Relaxed structures from a DFT study of interstitial Cl inside the layer in free-standing monolayer BiOCl

They can include metastable forms and reference structures, such as a clean host or a free molecule. Learned potentials proposed many of the starting structures, and made any amorphous part.

A slab (Bi50Cl51O50, charge -2, net moment 1 μB), relaxed in r2SCAN+rVV10:
151
Lattice="19.2536 0 0 0 19.2536 0 0 0 21" pbc="T T F"
Cl 17.105 17.339 6.707
Cl 15.395 0.476 8.652
Cl 15.427 14.979 8.676
Cl 3.889 0.044 8.866
Cl 7.705 0.01 8.882
Cl 11.529 0.042 8.868
Cl 0.041 0.148 8.866
Cl 0.034 3.949 8.898
Cl 3.884 3.898 8.898
Cl 7.701 3.871 8.904
Cl 11.519 3.909 8.899
Cl 15.371 3.997 8.912
Cl 0.006 7.704 8.936
Cl 3.873 7.702 8.921
Cl 7.701 7.703 8.918
Cl 11.529 7.705 8.925
Cl 15.396 7.706 8.943
Cl 15.374 11.423 8.913
Cl 0.037 11.457 8.902
Cl 3.888 11.504 8.9
Cl 7.703 11.534 8.906
Cl 11.522 11.501 8.902
Cl 0.075 15.23 8.859
Cl 3.891 15.356 8.869
Cl 7.706 15.393 8.883
Cl 11.529 15.363 8.868
Bi 16.873 17.327 9.2
Bi 1.917 1.943 10.275
Bi 5.766 1.922 10.301
Bi 9.626 1.93 10.304
Bi 13.468 1.988 10.288
Bi 17.33 1.957 10.294
Bi 1.927 5.784 10.342
Bi 5.776 5.777 10.335
Bi 9.62 5.782 10.34
Bi 1.929 9.62 10.346
Bi 5.777 9.625 10.336
Bi 9.62 9.623 10.341
Bi 13.465 13.416 10.298
Bi 17.341 13.445 10.305
Bi 1.921 13.458 10.277
Bi 5.767 13.48 10.305
Bi 9.625 13.476 10.305
Bi 1.839 17.323 10.26
Bi 5.748 17.328 10.282
Bi 9.641 17.329 10.279
Bi 13.534 17.331 10.267
Bi 13.476 5.796 10.35
Bi 17.328 5.787 10.356
Bi 13.477 9.61 10.351
Bi 17.33 9.619 10.359
O 1.927 0.029 11.498
O 13.488 0.033 11.47
O 17.294 0.109 11.499
O 0.029 1.973 11.539
O 15.371 1.992 11.535
O 0.034 13.429 11.546
O 15.372 13.414 11.54
O 17.301 15.288 11.514
O 1.93 15.372 11.502
O 5.77 15.413 11.549
O 9.634 15.408 11.547
O 13.486 15.371 11.476
O 3.817 17.328 11.525
O 7.702 17.329 11.534
O 11.571 17.33 11.53
O 5.769 19.245 11.547
O 9.633 19.25 11.546
O 3.86 1.939 11.561
O 7.7 1.919 11.569
O 11.538 1.949 11.567
O 5.784 3.849 11.582
O 1.944 3.873 11.589
O 9.613 3.852 11.585
O 13.451 3.891 11.602
O 17.33 3.883 11.616
O 0.015 5.789 11.61
O 3.869 5.784 11.604
O 7.697 5.776 11.609
O 11.524 5.791 11.611
O 15.395 5.796 11.613
O 1.94 7.701 11.623
O 5.786 7.701 11.607
O 9.609 7.703 11.612
O 13.463 7.704 11.638
O 17.331 7.703 11.636
O 0.015 9.615 11.613
O 3.871 9.618 11.606
O 7.698 9.628 11.611
O 11.525 9.615 11.612
O 15.395 9.612 11.615
O 1.947 11.526 11.597
O 13.451 11.518 11.603
O 17.334 11.523 11.622
O 5.786 11.553 11.585
O 9.614 11.553 11.587
O 3.865 13.464 11.569
O 7.701 13.486 11.571
O 11.541 13.456 11.567
O 0.093 17.325 11.554
O 15.303 17.325 11.585
Bi 15.456 15.436 12.733
Bi 19.177 15.458 12.704
Bi 15.455 19.22 12.727
Bi 19.173 19.197 12.694
Bi 3.849 3.834 12.847
Bi 7.695 3.838 12.846
Bi 7.696 11.566 12.848
Bi 3.804 15.415 12.799
Bi 7.697 15.417 12.808
Bi 11.586 15.413 12.794
Bi 3.801 19.24 12.796
Bi 7.695 19.241 12.806
Bi 11.584 19.249 12.792
Bi 0.01 3.829 12.854
Bi 11.542 3.849 12.858
Bi 15.403 3.837 12.858
Bi 0.01 7.701 12.882
Bi 3.861 7.7 12.871
Bi 7.695 7.701 12.872
Bi 11.535 7.702 12.88
Bi 15.401 7.703 12.89
Bi 0.016 11.571 12.861
Bi 3.852 11.567 12.851
Bi 11.541 11.555 12.861
Bi 15.405 11.57 12.863
Cl 1.952 1.932 14.228
Cl 5.782 1.904 14.241
Cl 9.627 1.897 14.242
Cl 13.444 1.938 14.226
Cl 1.957 13.469 14.234
Cl 5.786 13.501 14.245
Cl 9.628 13.507 14.242
Cl 13.444 13.466 14.23
Cl 1.975 17.331 14.236
Cl 5.775 17.33 14.213
Cl 9.643 17.331 14.209
Cl 13.411 17.33 14.234
Cl 17.32 17.329 14.19
Cl 17.319 1.979 14.255
Cl 1.948 5.775 14.286
Cl 5.788 5.765 14.284
Cl 9.607 5.767 14.29
Cl 13.452 5.78 14.292
Cl 17.33 5.784 14.289
Cl 1.949 9.624 14.29
Cl 5.79 9.635 14.286
Cl 9.608 9.638 14.291
Cl 13.451 9.627 14.293
Cl 17.331 9.619 14.291
Cl 17.321 13.421 14.263

A slab (Bi50Cl51O50, charge -2, net moment 1 μB), relaxed in HSE06:
151
Lattice="19.2772 0 0 0 19.2772 0 0 0 21" pbc="T T F"
Cl 15.731 17.348 6.268
Bi 16.505 17.359 8.611
Cl 15.513 0.589 8.829
Cl 15.504 14.849 8.85
Cl 3.91 0.04 9.31
Cl 7.73 0.001 9.315
Cl 11.533 0.034 9.292
Cl 0.067 0.111 9.315
Cl 0.051 3.938 9.332
Cl 3.906 3.896 9.328
Cl 7.726 3.866 9.327
Cl 11.551 3.901 9.318
Cl 15.405 4.013 9.339
Cl 3.892 7.711 9.342
Cl 7.725 7.711 9.337
Cl 11.56 7.711 9.34
Cl 15.405 11.412 9.339
Cl 0.051 11.485 9.332
Cl 3.905 11.526 9.328
Cl 11.551 11.521 9.319
Cl 7.726 11.555 9.327
Cl 0.068 15.312 9.315
Cl 3.91 15.382 9.31
Cl 7.73 15.421 9.315
Cl 11.532 15.386 9.292
Cl 0.019 7.711 9.359
Cl 15.43 7.711 9.361
Bi 1.938 1.932 10.734
Bi 5.78 1.925 10.748
Bi 9.642 1.927 10.738
Bi 13.477 1.998 10.732
Bi 13.478 13.424 10.733
Bi 1.937 13.49 10.734
Bi 5.78 13.497 10.749
Bi 9.642 13.494 10.739
Bi 1.818 17.349 10.742
Bi 5.748 17.349 10.737
Bi 9.639 17.349 10.718
Bi 17.4 1.916 10.763
Bi 1.939 5.785 10.779
Bi 5.794 5.785 10.767
Bi 9.649 5.788 10.768
Bi 13.519 5.8 10.771
Bi 17.36 5.781 10.787
Bi 1.939 9.637 10.779
Bi 5.794 9.637 10.767
Bi 9.648 9.634 10.768
Bi 13.519 9.623 10.772
Bi 17.36 9.642 10.787
Bi 17.398 13.508 10.763
Bi 13.497 17.348 10.758
O 13.498 0.035 11.898
O 15.393 1.967 11.949
O 13.497 15.386 11.901
O 1.946 0.037 11.967
O 17.356 0.162 12.043
O 3.883 1.944 12.006
O 7.723 1.919 12.002
O 0.059 1.974 11.994
O 11.57 1.954 11.987
O 1.965 3.882 12.027
O 5.808 3.857 12.012
O 9.639 3.857 12.009
O 13.478 3.88 12.009
O 17.369 3.869 12.043
O 0.025 5.792 12.038
O 3.889 5.795 12.028
O 7.723 5.784 12.03
O 11.556 5.796 12.029
O 15.429 5.794 12.034
O 1.951 7.711 12.047
O 5.809 7.711 12.03
O 9.638 7.711 12.029
O 0.025 9.631 12.038
O 3.889 9.627 12.028
O 7.723 9.638 12.031
O 11.556 9.626 12.029
O 15.429 9.628 12.034
O 1.965 11.54 12.027
O 13.478 11.541 12.011
O 5.808 11.564 12.012
O 9.638 11.565 12.01
O 17.369 11.553 12.044
O 0.059 13.448 11.994
O 3.883 13.478 12.007
O 7.722 13.502 12.003
O 11.568 13.468 11.989
O 15.393 13.455 11.951
O 17.356 15.26 12.046
O 1.947 15.385 11.967
O 5.788 15.429 11.991
O 9.656 15.426 11.981
O 3.839 17.35 11.989
O 7.721 17.349 11.975
O 11.604 17.349 11.968
O 15.29 17.349 12.008
O 5.788 19.27 11.991
O 9.657 19.273 11.981
O 13.499 7.711 12.052
O 17.363 7.711 12.053
O 0.143 17.349 12.092
Bi 11.6 0.008 13.23
Bi 3.824 15.436 13.245
Bi 7.714 15.431 13.236
Bi 11.599 15.413 13.231
Bi 15.483 15.478 13.153
Bi 19.218 15.471 13.189
Bi 15.483 19.222 13.151
Bi 19.218 19.228 13.188
Bi 3.823 19.263 13.245
Bi 7.714 19.268 13.236
Bi 0.026 3.84 13.287
Bi 3.867 3.845 13.275
Bi 7.718 3.849 13.263
Bi 15.446 3.819 13.27
Bi 11.569 3.864 13.274
Bi 0.017 7.711 13.293
Bi 3.877 7.711 13.284
Bi 7.72 7.711 13.284
Bi 11.571 7.711 13.286
Bi 15.438 7.711 13.298
Bi 0.026 11.582 13.287
Bi 3.867 11.577 13.275
Bi 7.718 11.572 13.264
Bi 11.569 11.558 13.274
Bi 15.446 11.603 13.271
Cl 9.676 17.35 14.642
Cl 5.819 1.915 14.685
Cl 9.663 1.902 14.675
Cl 13.458 1.946 14.658
Cl 1.991 1.968 14.691
Cl 17.342 2.034 14.731
Cl 1.965 5.79 14.72
Cl 5.819 5.78 14.714
Cl 9.64 5.774 14.716
Cl 13.481 5.779 14.71
Cl 17.356 5.792 14.712
Cl 1.964 9.632 14.72
Cl 5.818 9.641 14.715
Cl 9.64 9.647 14.717
Cl 13.481 9.642 14.71
Cl 17.356 9.629 14.712
Cl 17.342 13.388 14.732
Cl 1.991 13.454 14.692
Cl 5.818 13.506 14.685
Cl 9.663 13.52 14.676
Cl 13.458 13.475 14.658
Cl 2.049 17.35 14.732
Cl 5.815 17.35 14.664
Cl 13.405 17.35 14.682
Cl 17.342 17.35 14.653

A slab (Bi50Cl51O50, net moment 1 μB), relaxed in r2SCAN+rVV10:
151
Lattice="19.2536 0 0 0 19.2536 0 0 0 21" pbc="T T F"
Cl 1.344 17.91 6.913
Cl 19.206 0.047 8.682
Cl 3.919 0.037 8.798
Cl 7.712 0.008 8.773
Cl 11.553 0.002 8.776
Cl 15.381 0.004 8.768
Cl 3.861 3.859 8.77
Cl 7.711 3.859 8.778
Cl 11.553 3.853 8.779
Cl 15.401 3.853 8.771
Cl 19.25 3.872 8.768
Cl -0.001 7.701 8.776
Cl 3.851 7.702 8.776
Cl 7.705 7.702 8.779
Cl 11.553 7.701 8.781
Cl 15.402 7.701 8.779
Cl 3.854 11.544 8.77
Cl 7.705 11.549 8.776
Cl 11.552 11.548 8.779
Cl 15.396 11.543 8.778
Cl 19.247 11.543 8.773
Cl 19.217 15.336 8.798
Cl 3.846 15.409 8.759
Cl 7.711 15.4 8.77
Cl 11.552 15.401 8.776
Cl 15.394 15.392 8.77
Bi 1.947 1.949 10.149
Bi 1.919 13.465 10.147
Bi 1.945 17.308 10.092
Bi 5.787 17.334 10.146
Bi 17.305 17.306 10.149
Bi 5.784 1.925 10.154
Bi 9.627 1.927 10.167
Bi 13.468 1.924 10.16
Bi 17.301 1.952 10.157
Bi 1.926 5.783 10.158
Bi 5.779 5.776 10.166
Bi 9.627 5.777 10.167
Bi 13.475 5.779 10.168
Bi 17.329 5.785 10.16
Bi 1.925 9.624 10.163
Bi 5.777 9.625 10.162
Bi 9.627 9.626 10.166
Bi 13.476 9.627 10.167
Bi 17.326 9.627 10.167
Bi 5.778 13.475 10.155
Bi 9.628 13.476 10.162
Bi 13.477 13.475 10.166
Bi 17.328 13.469 10.154
Bi 9.629 17.328 10.163
Bi 13.471 17.328 10.158
O 1.925 0.004 11.379
O 5.784 0.001 11.421
O 9.629 -0.001 11.43
O 13.478 0 11.425
O 17.327 0.001 11.393
O -0.001 1.926 11.393
O 3.854 1.935 11.416
O 7.709 1.927 11.435
O 11.552 1.926 11.432
O 15.402 1.931 11.421
O 1.93 3.85 11.418
O 5.78 3.857 11.433
O 9.629 3.853 11.434
O 13.476 3.852 11.431
O 17.323 3.852 11.421
O 0.001 5.776 11.425
O 3.851 5.778 11.428
O 7.704 5.778 11.434
O 11.553 5.778 11.435
O 15.402 5.778 11.431
O 1.926 7.702 11.429
O 5.777 7.702 11.432
O 9.627 7.703 11.435
O 13.477 7.701 11.435
O 17.329 7.701 11.432
O 0.001 9.625 11.43
O 3.851 9.626 11.428
O 7.701 9.627 11.431
O 11.551 9.626 11.435
O 15.401 9.625 11.434
O 1.924 11.55 11.425
O 13.476 11.549 11.434
O 17.327 11.545 11.435
O 5.777 11.553 11.424
O 9.627 11.552 11.431
O -0.001 13.47 11.421
O 3.851 13.475 11.415
O 7.701 13.477 11.424
O 11.551 13.476 11.432
O 15.396 13.473 11.433
O 1.927 15.404 11.391
O 5.779 15.402 11.414
O 9.628 15.402 11.427
O 13.476 15.402 11.428
O 17.318 15.4 11.416
O 3.851 17.327 11.391
O 7.705 17.329 11.425
O 11.552 17.328 11.429
O 15.404 17.323 11.418
O 19.249 17.329 11.379
Bi 0.007 19.247 12.646
Bi 7.7 0.001 12.694
Bi 11.553 -0.001 12.696
Bi 0.003 3.842 12.682
Bi 3.858 3.854 12.694
Bi 7.702 3.851 12.698
Bi 11.552 3.851 12.699
Bi 15.397 3.856 12.698
Bi 0.001 7.7 12.696
Bi 3.852 7.703 12.695
Bi 7.702 7.703 12.698
Bi 11.551 7.703 12.7
Bi 15.402 7.702 12.699
Bi -0.001 11.553 12.694
Bi 3.85 11.556 12.688
Bi 7.7 11.554 12.693
Bi 11.55 11.552 12.698
Bi 15.402 11.551 12.698
Bi 0.006 15.413 12.661
Bi 3.849 15.404 12.667
Bi 7.698 15.403 12.688
Bi 11.551 15.402 12.695
Bi 15.4 15.395 12.694
Bi 3.84 19.247 12.661
Bi 15.412 19.251 12.682
Cl 1.922 17.331 14.049
Cl 1.922 1.917 14.057
Cl 5.768 1.922 14.072
Cl 9.631 1.924 14.085
Cl 13.488 1.921 14.077
Cl 17.334 1.919 14.059
Cl 1.922 5.767 14.076
Cl 5.773 5.777 14.086
Cl 9.628 5.777 14.087
Cl 13.482 5.772 14.087
Cl 17.333 5.766 14.077
Cl 1.927 9.627 14.081
Cl 5.773 9.631 14.081
Cl 9.624 9.629 14.086
Cl 13.477 9.625 14.087
Cl 17.331 9.623 14.085
Cl 1.925 13.491 14.064
Cl 5.77 13.484 14.073
Cl 9.623 13.48 14.08
Cl 13.477 13.48 14.086
Cl 17.332 13.486 14.072
Cl 5.763 17.329 14.064
Cl 9.627 17.327 14.081
Cl 13.486 17.331 14.075
Cl 17.335 17.331 14.057

A slab (Bi50Cl51O50, net moment 1 μB), relaxed in HSE06:
151
Lattice="19.2772 0 0 0 19.2772 0 0 0 21" pbc="T T F"
Cl 1.246 18.035 6.831
Cl 15.4 0.002 8.846
Cl 19.246 0.03 8.767
Cl 3.864 3.861 8.848
Cl 15.423 3.855 8.849
Cl 19.275 3.876 8.846
Cl 3.858 11.559 8.848
Cl 3.857 15.423 8.843
Cl 7.719 15.419 8.849
Cl 15.415 15.413 8.848
Cl 3.918 0.029 8.871
Cl 7.718 0.006 8.851
Cl 11.569 0.001 8.853
Cl 7.72 3.862 8.855
Cl 11.568 3.857 8.855
Cl 0 7.709 8.853
Cl 3.856 7.711 8.853
Cl 7.715 7.712 8.856
Cl 11.567 7.711 8.857
Cl 15.421 7.71 8.855
Cl 7.714 11.563 8.853
Cl 11.566 11.562 8.856
Cl 15.417 11.558 8.855
Cl 19.273 11.561 8.851
Cl 11.566 15.42 8.854
Cl 19.249 15.362 8.871
Bi 1.947 1.95 10.238
Bi 5.787 1.923 10.242
Bi 13.485 1.925 10.247
Bi 17.324 1.953 10.245
Bi 1.927 5.789 10.247
Bi 17.351 5.791 10.247
Bi 1.922 13.482 10.236
Bi 5.785 13.491 10.245
Bi 17.354 13.489 10.242
Bi 1.946 17.33 10.194
Bi 13.488 17.35 10.247
Bi 17.327 17.329 10.239
Bi 5.793 17.354 10.235
Bi 9.638 1.928 10.255
Bi 5.785 5.782 10.254
Bi 9.638 5.783 10.254
Bi 13.492 5.785 10.255
Bi 1.928 9.636 10.252
Bi 5.784 9.637 10.25
Bi 9.639 9.638 10.253
Bi 13.493 9.639 10.254
Bi 17.348 9.639 10.255
Bi 9.64 13.493 10.25
Bi 13.495 13.492 10.254
Bi 9.641 17.349 10.252
O 1.927 0.001 11.465
O 5.79 0 11.501
O 9.641 -0.001 11.51
O 13.494 -0.001 11.505
O 17.349 -0.001 11.478
O 0.001 1.927 11.477
O 3.857 1.935 11.497
O 7.717 1.928 11.513
O 11.566 1.927 11.511
O 15.422 1.932 11.501
O 1.932 3.854 11.498
O 5.786 3.861 11.512
O 9.641 3.857 11.512
O 13.493 3.856 11.51
O 17.346 3.855 11.5
O 0.001 5.783 11.505
O 3.856 5.784 11.508
O 7.714 5.784 11.512
O 11.567 5.784 11.513
O 15.421 5.784 11.51
O 1.928 7.711 11.509
O 5.784 7.711 11.511
O 9.639 7.712 11.513
O 13.494 7.71 11.513
O 17.35 7.711 11.511
O 0.001 9.637 11.51
O 3.856 9.638 11.508
O 7.711 9.638 11.511
O 11.566 9.638 11.513
O 15.421 9.637 11.512
O 1.927 11.564 11.505
O 5.784 11.566 11.505
O 9.639 11.566 11.511
O 13.493 11.563 11.513
O 17.35 11.56 11.513
O 0.001 13.488 11.501
O 3.856 13.492 11.498
O 7.711 13.493 11.505
O 11.566 13.492 11.511
O 15.417 13.491 11.512
O 1.93 15.425 11.475
O 5.786 15.421 11.497
O 9.64 15.421 11.508
O 13.492 15.42 11.508
O 17.342 15.42 11.497
O -0.001 17.35 11.465
O 3.853 17.347 11.475
O 7.714 17.35 11.506
O 11.566 17.349 11.509
O 15.423 17.345 11.499
Bi 0.006 15.432 12.738
Bi 3.856 15.42 12.743
Bi 0.006 19.272 12.724
Bi 3.844 19.27 12.737
Bi 7.71 0 12.765
Bi 11.567 -0.001 12.768
Bi 0.002 3.846 12.754
Bi 3.863 3.858 12.765
Bi 7.711 3.854 12.768
Bi 11.566 3.856 12.769
Bi 15.415 3.861 12.768
Bi 0.001 7.709 12.768
Bi 3.857 7.711 12.767
Bi 7.712 7.712 12.769
Bi 11.565 7.712 12.77
Bi 15.421 7.711 12.769
Bi -0.001 11.566 12.766
Bi 3.855 11.569 12.761
Bi 7.71 11.567 12.765
Bi 11.565 11.565 12.769
Bi 15.422 11.566 12.768
Bi 7.708 15.422 12.761
Bi 11.566 15.42 12.767
Bi 15.419 15.414 12.766
Bi 15.431 19.275 12.755
Cl 1.925 1.92 14.142
Cl 17.355 1.922 14.144
Cl 1.929 13.508 14.148
Cl 5.771 17.349 14.148
Cl 1.925 17.353 14.136
Cl 17.356 17.352 14.142
Cl 5.777 1.926 14.156
Cl 9.643 1.926 14.167
Cl 13.504 1.925 14.16
Cl 1.925 5.775 14.159
Cl 5.78 5.782 14.168
Cl 9.641 5.783 14.168
Cl 13.5 5.778 14.169
Cl 17.354 5.773 14.159
Cl 1.929 9.639 14.164
Cl 5.781 9.641 14.163
Cl 9.637 9.64 14.167
Cl 13.495 9.636 14.168
Cl 17.353 9.636 14.167
Cl 5.778 13.499 14.157
Cl 9.636 13.495 14.164
Cl 13.495 13.496 14.168
Cl 17.353 13.501 14.156
Cl 9.639 17.348 14.164
Cl 13.502 17.352 14.159

A slab (Bi50Cl51O50, charge +2, net moment 1 μB), relaxed in HSE06:
151
Lattice="19.2772 0 0 0 19.2772 0 0 0 21" pbc="T T F"
Cl 4.326 18.944 7.179
Cl 0.544 0.534 7.461
Cl 3.913 15.31 7.682
Cl 3.644 3.666 7.77
Cl 7.736 3.87 7.881
Cl 19.274 3.923 7.945
Cl 3.823 7.743 7.916
Cl 7.72 7.725 7.919
Cl 3.835 11.529 7.943
Cl 7.74 11.546 7.925
Cl 7.827 15.389 7.86
Cl 7.844 19.275 7.878
Cl 11.603 3.859 7.965
Cl 11.593 7.688 7.96
Cl 15.452 7.651 8
Cl 19.238 7.693 7.985
Cl 15.405 11.543 8.017
Cl 11.617 11.566 7.975
Cl 19.219 11.55 7.999
Cl 11.643 15.434 7.99
Cl 15.507 15.567 8.004
Cl 11.63 19.251 7.981
Cl 15.449 3.797 8.052
Cl 19.181 15.514 8.12
Cl 15.427 19.251 8.115
Bi 2.559 17.599 8.402
Bi 5.879 2.022 9.234
Bi 1.802 2.146 9.202
Bi 6.02 17.277 9.156
Bi 9.676 1.937 9.302
Bi 9.656 5.803 9.308
Bi 1.925 5.901 9.308
Bi 5.827 5.871 9.299
Bi 9.638 9.638 9.33
Bi 1.924 9.687 9.336
Bi 5.781 9.657 9.293
Bi 5.804 13.442 9.274
Bi 9.655 13.479 9.331
Bi 9.713 17.344 9.31
Bi 13.503 1.95 9.383
Bi 13.474 5.789 9.355
Bi 17.323 5.779 9.385
Bi 13.485 9.621 9.37
Bi 17.324 9.62 9.375
Bi 13.459 13.433 9.409
Bi 1.842 13.501 9.389
Bi 13.461 17.359 9.419
Bi 17.322 13.437 9.461
Bi 17.175 17.13 9.484
Bi 17.333 1.898 9.58
O 2.497 0.15 9.736
O 3.876 17.251 10.154
O 5.779 19.275 10.382
O 7.699 1.943 10.511
O 3.946 2.063 10.498
O 5.824 3.902 10.495
O 3.887 5.811 10.531
O 3.88 13.516 10.515
O 5.861 15.411 10.453
O 7.759 17.351 10.526
Cl 0.792 18.197 10.5
O 9.65 0.016 10.564
O 0.111 2.026 10.558
O 11.547 1.954 10.623
O 1.968 3.935 10.57
O 9.619 3.87 10.571
O 0.011 5.782 10.61
O 7.708 5.815 10.554
O 11.547 5.782 10.598
O 1.927 7.723 10.593
O 5.795 7.728 10.553
O 9.635 7.713 10.585
O 13.483 7.684 10.634
O 17.34 7.692 10.639
O 11.559 9.617 10.62
O 15.398 9.603 10.648
O 19.266 9.632 10.626
O 3.857 9.653 10.576
O 7.716 9.65 10.57
O 13.463 11.528 10.641
O 1.918 11.582 10.62
O 5.787 11.567 10.558
O 9.652 11.554 10.599
O 7.725 13.466 10.554
O 11.573 13.477 10.634
O 9.65 15.399 10.583
O 11.549 17.339 10.646
O 13.431 0.007 10.67
O 15.347 1.937 10.723
O 17.338 3.799 10.711
O 13.477 3.879 10.655
O 15.417 5.763 10.654
O 17.306 11.515 10.684
O 15.362 13.43 10.716
O 19.22 13.414 10.682
O 1.846 15.254 10.734
O 17.174 15.345 10.682
O 13.503 15.404 10.678
O 15.397 17.387 10.771
O 17.333 0.213 11.082
O 18.878 17.22 11.125
Bi 3.882 0.08 11.491
Bi 3.862 15.499 11.646
Bi 7.678 -0.002 11.788
Bi 3.926 3.88 11.795
Bi 7.723 3.886 11.81
Bi 3.864 7.723 11.839
Bi 7.72 7.732 11.845
Bi 3.881 11.581 11.828
Bi 7.715 11.564 11.844
Bi 7.697 15.393 11.816
Bi 11.47 0.022 11.906
Bi 0.099 3.899 11.857
Bi 11.53 3.865 11.874
Bi 15.355 3.919 11.925
Bi 11.553 7.704 11.873
Bi 15.409 7.706 11.913
Bi 19.271 7.697 11.894
Bi 11.54 11.529 11.894
Bi 19.252 11.476 11.921
Bi 11.523 15.405 11.901
Bi 15.199 0.017 12.007
Bi 15.393 11.506 11.952
Bi 15.331 15.3 11.972
Bi 0.228 15.198 12.146
Bi 18.726 0.081 12.706
Cl 5.759 17.411 13.045
Cl 5.731 1.843 13.109
Cl 1.981 1.866 13.11
Cl 9.549 1.915 13.213
Cl 1.956 5.808 13.229
Cl 5.803 5.793 13.196
Cl 9.575 5.775 13.226
Cl 1.962 9.622 13.232
Cl 9.607 9.632 13.244
Cl 5.769 9.658 13.204
Cl 5.781 13.541 13.159
Cl 9.598 13.498 13.235
Cl 9.564 17.379 13.214
Cl 13.383 1.965 13.33
Cl 13.469 5.771 13.283
Cl 17.374 5.795 13.266
Cl 13.451 9.591 13.286
Cl 17.348 9.584 13.295
Cl 17.266 13.378 13.345
Cl 13.446 13.463 13.314
Cl 13.381 17.363 13.323
Cl 1.935 13.417 13.365
Cl 1.875 17.097 13.351
Cl 17.396 2.042 13.704
Cl 17.152 17.647 13.821

A slab (Bi50Cl51O50, charge +2, net moment 1 μB), relaxed in HSE06:
151
Lattice="19.2772 0 0 0 19.2772 0 0 0 21" pbc="T T F"
Cl 15.346 15.246 7.413
Cl 15.389 19.065 7.622
Cl 0.15 15.4 7.735
Cl 11.516 0.039 7.835
Cl 11.558 7.698 7.843
Cl 15.449 7.682 7.847
Cl 0.036 11.489 7.802
Cl 3.885 11.52 7.833
Cl 11.535 11.541 7.809
Cl 15.425 11.481 7.785
Cl 7.686 11.553 7.838
Cl 7.683 15.449 7.845
Cl 11.473 15.404 7.788
Cl 3.839 15.479 7.799
Cl 7.699 3.856 7.885
Cl 11.578 3.853 7.86
Cl 15.462 3.854 7.896
Cl 0.007 7.658 7.886
Cl 3.841 7.66 7.886
Cl 7.702 7.685 7.856
Cl 7.683 19.274 7.876
Cl 3.824 0.039 7.976
Cl 0.024 0.083 7.951
Cl 0.001 3.836 7.966
Cl 3.843 3.848 7.954
Bi 16.886 16.965 8.563
Bi 17.381 13.335 9.128
Bi 9.616 1.939 9.238
Bi 9.622 5.804 9.236
Bi 13.463 5.818 9.239
Bi 1.953 9.584 9.23
Bi 5.801 9.616 9.236
Bi 9.631 9.636 9.222
Bi 13.472 9.629 9.201
Bi 17.34 9.597 9.201
Bi 1.991 13.389 9.179
Bi 5.826 13.45 9.234
Bi 13.416 13.438 9.167
Bi 9.619 13.486 9.201
Bi 2.067 17.149 9.163
Bi 9.599 17.331 9.205
Bi 13.356 17.394 9.153
Bi 5.761 1.956 9.288
Bi 13.444 2.011 9.25
Bi 1.956 5.759 9.307
Bi 5.803 5.791 9.256
Bi 17.328 5.84 9.264
Bi 5.829 17.369 9.254
Bi 17.399 2.092 9.352
Bi 1.915 1.923 9.466
O 15.405 17.15 10.114
O 15.412 13.47 10.339
O 17.372 15.346 10.257
O 17.013 0.211 10.448
O 17.356 11.546 10.438
O 13.473 11.562 10.44
O 0.021 13.426 10.39
O 11.543 13.461 10.442
O 2.032 15.306 10.422
O 13.427 15.387 10.375
O 13.507 19.259 10.45
O 9.63 0.01 10.494
O 7.717 1.942 10.534
O 11.577 1.935 10.5
O 9.649 3.862 10.509
O 13.445 3.906 10.508
O 7.729 5.792 10.517
O 11.547 5.807 10.508
O 15.395 5.817 10.515
O 1.941 7.706 10.537
O 5.796 7.704 10.523
O 9.636 7.72 10.496
O 13.476 7.728 10.492
O 17.34 7.726 10.514
O 0.011 9.623 10.483
O 3.874 9.621 10.505
O 7.714 9.628 10.501
O 11.554 9.645 10.474
O 15.409 9.643 10.46
O 1.955 11.532 10.481
O 5.803 11.541 10.489
O 9.621 11.557 10.48
O 3.905 13.442 10.488
O 7.701 13.486 10.487
O 5.773 15.413 10.496
O 9.633 15.406 10.463
O 0.34 17.14 10.546
O 7.72 17.338 10.501
O 3.842 17.366 10.546
O 11.532 17.36 10.467
Cl 18.314 18.315 10.497
O 5.818 19.265 10.528
O 3.925 1.961 10.623
O 15.318 2.042 10.572
O 5.808 3.887 10.555
O 17.328 3.924 10.607
O 3.878 5.786 10.557
O 19.271 5.802 10.56
O 19.255 2.003 10.741
O 1.939 3.878 10.659
O 1.946 0.202 10.887
Bi 15.435 15.425 11.534
Bi 19.23 15.259 11.644
Bi 0.023 11.51 11.734
Bi 11.547 11.558 11.741
Bi 15.395 11.589 11.69
Bi 3.906 15.338 11.745
Bi 11.589 15.393 11.709
Bi 11.521 19.258 11.742
Bi 7.751 0.017 11.791
Bi 15.283 0.197 11.83
Bi 3.935 3.91 11.831
Bi 7.731 3.862 11.795
Bi 11.524 3.899 11.762
Bi 15.36 3.959 11.817
Bi 3.878 7.72 11.797
Bi 7.72 7.712 11.775
Bi 11.549 7.732 11.761
Bi 0.011 7.751 11.796
Bi 15.396 7.763 11.767
Bi 3.887 11.531 11.757
Bi 7.728 11.545 11.761
Bi 7.733 15.41 11.758
Bi 3.995 19.231 11.843
Bi 19.246 4.013 11.869
Bi 0.466 0.382 12.438
Cl 13.507 13.502 13.043
Cl 17.35 13.514 13.03
Cl 13.526 17.309 13.02
Cl 17.327 17.267 13.045
Cl 1.901 9.668 13.149
Cl 9.648 9.664 13.141
Cl 13.508 9.689 13.111
Cl 17.343 9.691 13.111
Cl 1.887 13.497 13.099
Cl 5.772 13.496 13.136
Cl 9.652 13.493 13.111
Cl 9.667 17.35 13.119
Cl 5.878 1.943 13.21
Cl 9.668 1.899 13.151
Cl 13.511 1.867 13.196
Cl 5.816 5.808 13.189
Cl 9.665 5.796 13.158
Cl 13.465 5.829 13.163
Cl 1.925 5.869 13.213
Cl 17.312 5.86 13.195
Cl 5.792 9.652 13.154
Cl 5.835 17.307 13.161
Cl 17.195 1.949 13.261
Cl 1.959 17.557 13.376
Cl 2.002 2.103 13.587
